Relaxed structures: Fm-3m LaS(100) on P-4m2 AlGaAs2(100) [zincblende (110)]

4 cells of LaS(100) on 3 of AlGaAs2(100), with [001] along [001]; the film is strained by +2.2% and −3.3% in the plane and +0.4% along its normal. The learned potential PET-MAD placed the film on the substrate, for up to three pairs of terminations. DFT then relaxed up to 6 Å on each side of the interface, with the rest of the substrate held and the rest of the film rigid, and the same atoms of each slab alone.

The interface (18 Al, 36 As, 18 Ga, 16 La and 16 S atoms), relaxed in r2SCAN+rVV10:
104
Lattice="0 5.6719 0 -11.9877 0 0 0 0 48" pbc="T T F"
As -8.001 1.241 6.894
As -4.005 1.241 6.894
As -0.009 1.241 6.894
Al -9.998 2.427 7.551
Al -6.002 2.427 7.551
Al -2.006 2.427 7.551
Ga -7.992 0.022 9.042
Ga -3.996 0.022 9.042
Ga 0 0.022 9.042
As -9.991 4.26 9.133
As -5.995 4.26 9.133
As -1.999 4.26 9.133
As -7.995 1.405 11.108
As -3.999 1.405 11.108
As -0.003 1.405 11.108
Al -9.992 2.828 11.133
Al -5.996 2.828 11.133
Al -2 2.828 11.133
Ga -7.992 0 13.119
Ga -3.996 0 13.119
Ga 0 0 13.119
As -9.99 4.251 13.119
As -5.994 4.251 13.119
As -1.998 4.251 13.119
As -7.992 1.421 15.117
As -3.996 1.421 15.117
As 0 1.421 15.117
Al -9.99 2.836 15.117
Al -5.994 2.836 15.117
Al -1.998 2.836 15.117
Ga -7.992 0 17.115
Ga -3.996 0 17.115
Ga 0 0 17.115
As -9.99 4.251 17.115
As -5.994 4.251 17.115
As -1.998 4.251 17.115
As -7.992 1.421 19.113
As -3.996 1.421 19.113
As 0 1.421 19.113
Al -9.99 2.836 19.113
Al -5.994 2.836 19.113
Al -1.998 2.836 19.113
Ga -7.992 0 21.111
Ga -3.996 0 21.111
Ga 0 0 21.111
As -9.99 4.251 21.111
As -5.994 4.251 21.111
As -1.998 4.251 21.111
As -7.992 1.421 23.109
As -3.996 1.421 23.109
As 0 1.421 23.109
Al -9.99 2.836 23.109
Al -5.994 2.836 23.109
Al -1.998 2.836 23.109
Ga -11.986 0.008 25.115
Ga -3.996 0.008 25.115
As -9.993 4.234 25.132
As -5.989 4.234 25.132
As -1.997 4.258 25.106
Ga -7.991 5.643 25.062
As -3.977 1.389 27.131
As -0.018 1.389 27.131
As -7.99 1.451 27.055
Al -1.997 2.839 27.104
Al -10.043 2.837 27.165
Al -5.939 2.838 27.165
Ga -7.991 5.237 28.509
As -1.997 4.105 29.159
Ga -3.887 0.18 29.308
Ga -0.105 0.179 29.308
As -10.024 4.191 29.275
As -5.957 4.192 29.275
La -11.04 2.108 31.654
La -4.932 2.109 31.654
La -7.986 4.757 31.822
La -1.993 5.065 31.854
S -7.987 1.934 32.155
S -1.992 2.2 32.335
S -10.975 4.941 32.371
S -4.997 4.942 32.371
S -10.976 2.084 34.934
S -4.996 2.085 34.934
S -7.986 4.875 34.932
S -1.992 4.952 35.003
La -7.986 2.038 35.127
La -1.992 2.117 35.165
La -10.981 4.921 35.174
La -4.992 4.922 35.174
La -10.982 2.078 38.03
S -7.99 2.078 38.022
La -4.988 2.078 38.03
S -1.996 2.078 38.022
S -10.986 4.914 38.022
La -7.985 4.914 38.03
S -4.993 4.914 38.022
La -1.991 4.914 38.03
La -7.99 2.079 40.833
La -1.996 2.079 40.833
La -10.987 4.915 40.833
La -4.993 4.915 40.833
S -10.987 2.079 41.091
S -4.993 2.079 41.091
S -7.99 4.915 41.091
S -1.996 4.915 41.091

The strained slab of Fm-3m LaS(100) alone (16 La and 16 S atoms), relaxed in r2SCAN+rVV10:
32
Lattice="0 5.6719 0 -11.9877 0 0 0 0 22.4" pbc="T T F"
S -7.986 2.096 6.678
S -1.992 2.096 6.678
S -10.982 4.932 6.678
S -4.989 4.932 6.678
La -10.983 2.096 6.94
La -4.989 2.096 6.94
La -7.986 4.932 6.94
La -1.992 4.932 6.94
La -7.985 2.095 9.713
La -1.991 2.095 9.713
La -10.982 4.931 9.713
La -4.988 4.931 9.713
S -10.981 2.095 9.757
S -4.987 2.095 9.757
S -7.984 4.931 9.757
S -1.99 4.931 9.757
La -10.978 2.094 12.664
S -7.986 2.094 12.655
La -4.985 2.094 12.664
S -1.992 2.094 12.655
S -10.983 4.93 12.655
La -7.981 4.929 12.664
S -4.989 4.93 12.655
La -1.988 4.929 12.664
La -7.987 2.095 15.467
La -1.993 2.095 15.467
La -10.984 4.931 15.467
La -4.99 4.931 15.467
S -10.983 2.095 15.725
S -4.989 2.095 15.725
S -7.986 4.931 15.725
S -1.992 4.931 15.725

The interface (18 Al, 36 As, 18 Ga, 16 La and 16 S atoms), relaxed in r2SCAN+rVV10:
104
Lattice="0 5.6719 0 -11.9877 0 0 0 0 48" pbc="T T F"
As -9.993 4.082 6.882
As -5.997 4.082 6.882
As -2.001 4.082 6.882
Ga -7.995 5.254 7.574
Ga -3.999 5.254 7.574
Ga -0.003 5.254 7.574
Al -9.99 2.846 9.014
Al -5.994 2.846 9.014
Al -1.998 2.846 9.014
As -7.994 1.431 9.131
As -3.998 1.431 9.131
As -0.002 1.431 9.131
As -9.987 4.216 11.086
As -5.991 4.216 11.086
As -1.995 4.216 11.086
Ga -11.984 5.653 11.129
Ga -7.988 5.653 11.129
Ga -3.992 5.653 11.129
As -7.992 1.421 13.108
As -3.996 1.421 13.108
As 0 1.421 13.108
Al -9.99 2.836 13.108
Al -5.994 2.836 13.108
Al -1.998 2.836 13.108
Ga -7.992 0 15.105
Ga -3.996 0 15.105
Ga 0 0 15.105
As -9.99 4.251 15.105
As -5.994 4.251 15.105
As -1.998 4.251 15.105
As -7.992 1.421 17.104
As -3.996 1.421 17.104
As 0 1.421 17.104
Al -9.99 2.836 17.104
Al -5.994 2.836 17.104
Al -1.998 2.836 17.104
Ga -7.992 0 19.101
Ga -3.996 0 19.101
Ga 0 0 19.101
As -9.99 4.251 19.101
As -5.994 4.251 19.101
As -1.998 4.251 19.101
As -7.992 1.421 21.099
As -3.996 1.421 21.099
As 0 1.421 21.099
Al -9.99 2.836 21.099
Al -5.994 2.836 21.099
Al -1.998 2.836 21.099
Ga -7.992 0 23.097
Ga -3.996 0 23.097
Ga 0 0 23.097
As -9.99 4.251 23.097
As -5.994 4.251 23.097
As -1.998 4.251 23.097
As -7.994 1.408 25.115
As -3.998 1.409 25.115
As -0.002 1.422 25.1
Al -9.99 2.843 25.106
Al -5.996 2.824 25.064
Al -2.001 2.842 25.106
Ga -0.003 0.004 27.104
As -10.01 4.224 27.124
As -1.984 4.224 27.123
As -5.997 4.272 27.063
Ga -8.047 5.67 27.142
Ga -3.946 5.669 27.14
Al -5.998 2.344 28.475
As -0.004 1.302 29.144
As -8.034 1.332 29.278
As -3.964 1.329 29.277
Al -10.071 2.952 29.255
Al -1.928 2.951 29.255
La -9.06 4.96 31.702
La -2.948 4.958 31.702
La -6.004 1.942 31.876
La -0.01 2.263 31.885
S -6.004 4.787 32.165
S -0.01 5.069 32.347
S -8.984 2.124 32.373
S -3.024 2.123 32.373
S -6.005 2.055 34.948
S -0.012 2.138 35.013
S -8.996 4.94 34.952
S -3.016 4.939 34.952
La -6.006 4.89 35.141
La -9.003 2.106 35.182
La -3.009 2.106 35.182
La -0.012 4.974 35.176
S -9.006 2.096 38.033
La -6.005 2.095 38.041
S -3.012 2.096 38.033
La -0.011 2.095 38.041
La -9.002 4.931 38.041
S -6.009 4.932 38.033
La -3.008 4.931 38.041
S -0.015 4.932 38.033
La -9.007 2.096 40.844
La -3.013 2.096 40.844
La -6.01 4.932 40.844
La -0.016 4.932 40.844
S -6.01 2.097 41.102
S -0.016 2.097 41.102
S -9.007 4.933 41.102
S -3.013 4.933 41.102
